Relaxed structures: C2/m CuAl(001) on I4/mmm Pt2Si(100)

2 cells of CuAl(001) on 2 of Pt2Si(100), with [010] along [010]; the film is strained by −0.2% and −3.1% in the plane and +1.2% along its normal. The learned potential PET-MAD placed the film on the substrate, for up to three pairs of terminations. DFT then relaxed up to 6 Å on each side of the interface, with the rest of the substrate held and the rest of the film rigid, and the same atoms of each slab alone.

The interface (30 Al, 30 Cu, 24 Pt and 12 Si atoms), relaxed in r2SCAN+rVV10:
96
Lattice="3.9379 0 0 0 11.9088 0 0 0 40.96" pbc="T T F"
Si 1.968 2.977 6.81
Si 1.968 8.932 6.81
Pt 3.936 1.571 6.883
Pt 3.936 4.379 6.888
Pt 3.936 7.525 6.883
Pt 3.936 10.334 6.888
Si 0 0.001 8.704
Si 0 5.956 8.704
Pt 1.968 1.473 8.825
Pt 1.968 4.484 8.827
Pt 1.968 7.427 8.825
Pt 1.968 10.438 8.827
Pt 0 1.482 10.766
Si 1.97 2.978 10.757
Pt 3.937 4.475 10.765
Pt 0 7.436 10.766
Si 1.97 8.933 10.757
Pt 3.937 10.429 10.765
Pt 1.966 7.341 12.646
Pt 1.97 10.513 12.649
Si 0.002 0.083 12.733
Si 3.934 5.859 12.742
Pt 1.972 1.56 12.799
Pt 1.966 4.39 12.829
Si 1.965 8.916 14.465
Pt 0.001 10.377 14.544
Pt 3.928 7.462 14.559
Pt 0.005 1.548 14.766
Pt 3.932 4.49 14.841
Si 1.968 3.037 15.107
Si 0.009 11.74 16.512
Si 3.911 6.227 16.583
Pt 1.926 7.649 16.601
Pt 1.979 10.301 16.555
Pt 1.98 1.176 16.762
Pt 1.959 4.785 16.919
Al 3.93 8.957 17.873
Al 2.007 2.805 18.538
Cu 0.024 1.006 18.693
Al 0.073 4.913 18.742
Al 1.994 11.375 18.811
Cu 2.177 6.642 18.885
Cu 1.989 8.939 19.695
Cu 0.027 10.589 20.012
Cu 0.043 2.953 20.156
Cu 2.029 4.626 20.24
Al 0.037 0.699 21.275
Al 2 6.741 21.306
Al 0.029 8.639 21.337
Al 2.011 2.661 21.538
Al 2.001 10.626 21.686
Al 0.051 4.756 21.843
Cu 2.008 0.804 22.987
Cu 0.036 6.875 22.982
Cu 0.041 2.464 23.068
Cu 2.006 8.477 23.061
Al 0.039 0.158 24.335
Al 2.008 6.112 24.335
Al 2.007 3.238 24.378
Cu 0.039 4.674 24.357
Al 0.038 9.192 24.378
Cu 2.008 10.629 24.357
Cu 2.008 0.933 25.634
Cu 0.039 6.887 25.634
Cu 0.038 2.535 25.733
Cu 2.007 8.49 25.733
Al 0.038 4.64 26.95
Al 2.007 10.594 26.95
Al 0.039 0.669 27.196
Al 2.008 6.623 27.196
Al 2.005 2.648 27.444
Al 0.036 8.603 27.444
Cu 2.008 4.754 28.657
Cu 0.04 10.708 28.657
Cu 2.008 0.403 28.757
Cu 0.039 6.357 28.757
Cu 2.007 2.61 30.015
Al 0.039 4.045 30.002
Cu 0.038 8.564 30.015
Al 2.008 9.999 30.002
Al 0.039 1.171 30.057
Al 2.008 7.126 30.057
Cu 2.006 0.448 31.328
Cu 2.007 4.785 31.297
Cu 0.037 6.403 31.328
Cu 0.038 10.74 31.297
Al 2.003 2.52 32.617
Al 0.035 8.475 32.617
Al 0.038 4.676 32.946
Al 2.007 10.63 32.946
Al 0.035 0.591 33.076
Al 2.004 6.546 33.076
Cu 0.036 2.692 34.182
Cu 2.005 8.646 34.182
Cu 2.007 4.319 34.257
Cu 0.038 10.274 34.257

The strained slab of C2/m CuAl(001) alone (30 Al and 30 Cu atoms), relaxed in r2SCAN+rVV10:
60
Lattice="3.9379 0 0 0 11.9088 0 0 0 28.8" pbc="T T F"
Al 2.005 2.254 6.642
Al 0.036 8.208 6.641
Cu 0.036 0.837 6.69
Cu 2.005 6.792 6.69
Al 0.036 5.397 6.79
Al 2.005 11.351 6.79
Cu 0.036 3.031 7.801
Cu 2.005 8.986 7.8
Cu 2.005 4.599 7.896
Cu 0.036 10.553 7.896
Al 0.036 0.742 9.172
Al 2.005 6.696 9.172
Al 2.005 2.734 9.408
Al 0.036 8.688 9.408
Al 0.036 4.711 9.677
Al 2.005 10.666 9.677
Cu 2.006 0.854 10.887
Cu 0.037 6.809 10.887
Cu 0.036 2.481 10.963
Cu 2.005 8.435 10.963
Al 0.037 0.162 12.228
Cu 0.038 4.678 12.249
Al 2.006 6.116 12.228
Cu 2.007 10.632 12.249
Al 2.006 3.241 12.27
Al 0.037 9.196 12.27
Cu 2.006 0.937 13.527
Cu 0.037 6.891 13.527
Cu 0.036 2.539 13.626
Cu 2.005 8.493 13.626
Al 0.037 4.643 14.843
Al 2.006 10.598 14.843
Al 0.037 0.673 15.089
Al 2.006 6.627 15.089
Al 2.003 2.652 15.337
Al 0.035 8.607 15.337
Cu 2.007 4.758 16.55
Cu 0.038 10.712 16.55
Cu 2.006 0.406 16.65
Cu 0.037 6.361 16.65
Al 0.037 1.175 17.95
Cu 2.005 2.614 17.908
Al 0.037 4.049 17.895
Al 2.006 7.13 17.95
Cu 0.036 8.568 17.908
Al 2.006 10.003 17.895
Cu 2.005 0.452 19.221
Cu 2.006 4.789 19.19
Cu 0.035 6.407 19.221
Cu 0.037 10.744 19.19
Al 2.002 2.524 20.51
Al 0.033 8.478 20.51
Al 0.036 4.68 20.839
Al 2.005 10.634 20.839
Al 0.034 0.595 20.969
Al 2.002 6.55 20.969
Cu 0.035 2.696 22.075
Cu 2.004 8.65 22.075
Cu 2.005 4.323 22.15
Cu 0.036 10.278 22.15

The interface (30 Al, 30 Cu, 24 Pt and 12 Si atoms), relaxed in r2SCAN+rVV10:
96
Lattice="3.9379 0 0 0 11.9088 0 0 0 40.32" pbc="T T F"
Si 1.968 2.977 6.598
Si 1.968 8.932 6.598
Pt 3.936 1.571 6.67
Pt 3.936 4.379 6.676
Pt 3.936 7.525 6.67
Pt 3.936 10.334 6.676
Si 0 0.001 8.492
Si 0 5.956 8.492
Pt 1.968 1.473 8.613
Pt 1.968 4.484 8.614
Pt 1.968 7.427 8.613
Pt 1.968 10.438 8.614
Si 1.97 2.978 10.544
Si 1.97 8.933 10.544
Pt 0 1.482 10.553
Pt 3.937 4.475 10.553
Pt 0 7.436 10.553
Pt 3.937 10.429 10.553
Pt 1.969 1.411 12.414
Pt 1.969 4.53 12.467
Si 0 11.832 12.505
Si 0 6.051 12.554
Pt 1.969 7.513 12.608
Pt 1.969 10.354 12.576
Pt 0 1.571 14.32
Si 1.969 2.93 14.337
Pt 0 4.477 14.369
Pt 0 10.475 14.529
Pt 0 7.54 14.62
Si 1.969 9.051 14.926
Pt 1.969 4.332 16.242
Pt 1.969 11.231 16.262
Si 0 0.798 16.448
Si 0 5.843 16.444
Pt 1.969 7.244 16.677
Cu 0 3.542 17.889
Cu 1.97 9.487 18.04
Pt 1.969 1.436 18.088
Cu 0.001 11.235 18.209
Cu 1.97 5.35 18.469
Al 1.97 7.453 19.372
Al 0.001 1.444 19.626
Al 0.001 9.351 19.612
Al 1.97 3.401 19.68
Al 1.97 11.322 19.876
Al 0.001 5.355 20.007
Cu 0.001 7.526 21.141
Cu 1.97 1.554 21.247
Cu 1.97 9.149 21.23
Cu 0.001 3.181 21.345
Al 0.001 0.84 22.548
Al 1.97 6.86 22.483
Al 0.001 9.849 22.546
Cu 1.97 11.315 22.53
Al 1.97 3.96 22.584
Cu 0.001 5.409 22.575
Cu 1.971 1.641 23.836
Cu 0.002 7.595 23.836
Cu 0.001 3.243 23.935
Cu 1.97 9.198 23.935
Al 0.001 5.348 25.152
Al 1.97 11.302 25.152
Al 0.001 1.377 25.398
Al 1.97 7.331 25.398
Al 1.968 3.356 25.646
Al 3.937 9.311 25.646
Cu 1.971 5.462 26.859
Cu 0.002 11.416 26.859
Cu 1.97 1.111 26.959
Cu 0.001 7.065 26.959
Cu 1.971 3.322 28.237
Al 0.002 4.761 28.216
Cu 0.002 9.277 28.237
Al 1.971 10.715 28.216
Al 0.001 1.886 28.258
Al 1.97 7.84 28.258
Cu 1.97 5.525 29.518
Cu 0.001 11.479 29.518
Cu 1.969 1.176 29.579
Cu 3.938 7.13 29.579
Al 1.969 3.28 30.787
Al 0 9.235 30.787
Al 0.002 5.253 31.045
Al 1.971 11.208 31.045
Al 0 1.295 31.301
Al 1.969 7.249 31.301
Cu 0.001 3.407 32.56
Cu 1.97 4.966 32.64
Cu 1.97 9.362 32.56
Cu 0.001 10.921 32.64
Al 1.969 2.618 33.707
Al 0 8.572 33.707
Cu 3.937 1.213 33.811
Al 0.001 5.746 33.83
Cu 1.968 7.168 33.811
Al 1.97 11.701 33.83

The strained slab of C2/m CuAl(001) alone (30 Al and 30 Cu atoms), relaxed in r2SCAN+rVV10:
60
Lattice="3.9379 0 0 0 11.9088 0 0 0 28.8" pbc="T T F"
Cu 0.003 3.684 6.658
Cu 1.972 5.277 6.723
Cu 1.972 9.638 6.657
Cu 0.003 11.231 6.723
Al 0.003 1.449 7.821
Al 1.972 7.404 7.821
Al 1.972 3.266 7.916
Al 0.003 9.22 7.917
Al 0.003 5.504 8.251
Al 1.972 11.459 8.251
Cu 1.972 1.591 9.574
Cu 0.003 3.24 9.586
Cu 0.003 7.545 9.574
Cu 1.972 9.195 9.586
Al 0.004 0.885 10.826
Al 1.973 6.84 10.826
Al 1.972 3.936 10.888
Cu 0.003 5.386 10.889
Al 0.003 9.89 10.888
Cu 1.972 11.341 10.889
Cu 1.973 1.636 12.153
Cu 0.004 7.591 12.153
Cu 0.003 3.239 12.252
Cu 1.972 9.193 12.252
Al 0.004 5.343 13.469
Al 1.973 11.297 13.469
Al 0.004 1.372 13.715
Al 1.973 7.327 13.715
Al 1.97 3.352 13.963
Al 0.001 9.306 13.963
Cu 1.974 5.457 15.176
Cu 0.005 11.412 15.176
Cu 1.973 1.106 15.276
Cu 0.004 7.061 15.276
Al 0.004 4.756 16.533
Al 1.973 10.71 16.533
Al 0.003 1.881 16.576
Cu 1.973 3.318 16.555
Al 1.972 7.836 16.576
Cu 0.004 9.272 16.555
Cu 1.973 5.521 17.835
Cu 0.004 11.475 17.835
Cu 1.971 1.171 17.896
Cu 0.002 7.125 17.896
Al 1.971 3.276 19.104
Al 0.002 9.23 19.104
Al 0.005 5.249 19.362
Al 1.974 11.203 19.362
Al 0.003 1.29 19.618
Al 1.971 7.245 19.618
Cu 0.003 3.403 20.877
Cu 1.972 9.357 20.877
Cu 1.972 4.962 20.957
Cu 0.004 10.916 20.957
Al 1.971 2.613 22.024
Al 0.002 8.568 22.024
Cu 0.002 1.209 22.128
Al 0.003 5.742 22.147
Cu 1.971 7.163 22.128
Al 1.972 11.696 22.147

The interface (30 Al, 30 Cu, 24 Pt and 12 Si atoms), relaxed in r2SCAN+rVV10:
96
Lattice="3.9379 0 0 0 11.9088 0 0 0 40.32" pbc="T T F"
Si 1.968 2.977 6.599
Si 1.968 8.932 6.599
Pt 3.936 1.571 6.672
Pt 3.936 4.379 6.677
Pt 3.936 7.525 6.672
Pt 3.936 10.334 6.677
Si 0 0.001 8.493
Si 0 5.956 8.493
Pt 1.968 1.473 8.614
Pt 1.968 4.484 8.616
Pt 1.968 7.427 8.614
Pt 1.968 10.438 8.616
Si 1.97 2.978 10.546
Si 1.97 8.933 10.546
Pt 0 1.482 10.555
Pt 3.937 4.475 10.554
Pt 0 7.436 10.555
Pt 3.937 10.429 10.554
Pt 1.969 7.357 12.424
Si 0 5.875 12.521
Pt 1.969 10.465 12.474
Si 0.001 0.077 12.552
Pt 1.97 1.548 12.595
Pt 1.97 4.401 12.581
Si 1.968 8.838 14.336
Pt 3.937 7.47 14.367
Pt 0.001 10.386 14.376
Pt 0.003 4.513 14.54
Pt 0.002 1.54 14.593
Si 1.972 3.022 14.864
Pt 1.971 10.175 16.263
Pt 1.975 5.032 16.36
Si 0.009 6.543 16.495
Si 0.003 11.709 16.466
Pt 1.971 1.161 16.556
Pt 1.979 7.62 17.485
Cu 0.007 9.604 17.999
Cu 1.978 3.232 18.1
Cu 0.008 4.773 18.103
Cu 1.979 11.201 18.479
Al 1.978 5.751 19.237
Cu 0.009 7.334 19.411
Al 0.009 2.765 19.511
Al 1.978 8.921 19.534
Cu 1.978 1.377 19.629
Al 0.01 11.849 19.69
Cu 0.01 5.201 20.739
Cu 1.979 3.578 20.797
Cu 0.009 9.524 20.813
Cu 1.979 11.152 20.969
Al 0.01 7.285 22.01
Al 1.979 1.342 22.128
Al 0.01 3.358 22.319
Al 1.979 9.244 22.342
Al 1.979 5.34 22.53
Al 0.01 11.259 22.62
Cu 0.011 1.456 23.794
Cu 1.979 7.41 23.794
Cu 1.979 3.059 23.894
Cu 0.01 9.013 23.894
Al 1.979 0.754 25.151
Al 0.009 3.834 25.193
Cu 1.979 5.271 25.172
Al 0.01 6.709 25.151
Al 1.978 9.789 25.193
Cu 0.01 11.225 25.172
Cu 0.01 1.529 26.45
Cu 1.979 7.484 26.45
Cu 1.978 3.132 26.549
Cu 0.009 9.086 26.549
Al 1.978 5.236 27.766
Al 0.009 11.191 27.766
Al 1.979 1.265 28.012
Al 0.01 7.22 28.012
Al 0.007 3.245 28.259
Al 1.976 9.199 28.259
Cu 0.009 1.001 29.531
Cu 0.01 5.346 29.468
Cu 1.978 6.956 29.531
Cu 1.979 11.3 29.468
Cu 0.008 3.192 30.791
Al 1.978 4.645 30.834
Cu 1.977 9.147 30.791
Al 0.009 10.6 30.834
Al 1.979 1.746 30.867
Al 0.01 7.701 30.867
Cu 0.01 5.38 32.139
Cu 1.979 11.334 32.139
Cu 0.009 1.031 32.187
Cu 1.978 6.985 32.187
Al 0.004 3.211 33.354
Al 1.973 9.166 33.354
Al 1.975 1.278 33.822
Al 1.977 5.105 33.82
Al 0.006 7.233 33.822
Al 0.008 11.059 33.82

The strained slab of C2/m CuAl(001) alone (30 Al and 30 Cu atoms), relaxed in r2SCAN+rVV10:
60
Lattice="3.9379 0 0 0 11.9088 0 0 0 28.8" pbc="T T F"
Cu 1.986 3.685 6.597
Cu 0.017 5.072 6.624
Cu 0.017 9.643 6.594
Cu 1.986 11.034 6.614
Al 0.017 2.817 7.706
Al 1.986 8.779 7.71
Al 1.986 5.899 7.755
Al 0.017 11.851 7.762
Cu 1.986 1.391 7.923
Cu 0.017 7.346 7.918
Cu 1.986 3.562 9.162
Cu 0.017 5.2 9.228
Cu 0.017 9.516 9.16
Cu 1.986 11.153 9.225
Al 1.986 1.31 10.452
Al 0.017 7.266 10.451
Al 0.017 3.27 10.621
Al 1.986 9.225 10.621
Al 1.986 5.321 10.89
Al 0.017 11.275 10.89
Cu 0.018 1.439 12.129
Cu 1.987 7.394 12.129
Cu 1.986 3.042 12.229
Cu 0.017 8.997 12.229
Al 1.987 0.738 13.486
Al 0.017 3.818 13.528
Cu 1.987 5.254 13.507
Al 0.018 6.692 13.486
Al 1.986 9.772 13.528
Cu 0.018 11.209 13.507
Cu 0.018 1.513 14.785
Cu 1.986 7.467 14.785
Cu 1.985 3.115 14.884
Cu 0.016 9.07 14.884
Al 1.986 5.22 16.101
Al 0.017 11.174 16.101
Al 1.986 1.249 16.346
Al 0.017 7.203 16.346
Al 0.015 3.228 16.595
Al 1.984 9.183 16.595
Cu 0.017 5.329 17.803
Cu 1.986 11.284 17.803
Cu 0.017 0.985 17.866
Cu 1.985 6.939 17.866
Cu 0.016 3.176 19.126
Cu 1.985 9.13 19.126
Al 1.986 1.73 19.202
Al 1.986 4.629 19.169
Al 0.017 7.684 19.202
Al 0.017 10.583 19.169
Cu 0.017 1.014 20.522
Cu 0.017 5.363 20.474
Cu 1.985 6.969 20.522
Cu 1.986 11.318 20.474
Al 0.011 3.195 21.689
Al 1.98 9.149 21.689
Al 1.983 1.262 22.157
Al 1.985 5.088 22.155
Al 0.014 7.216 22.157
Al 0.016 11.043 22.155
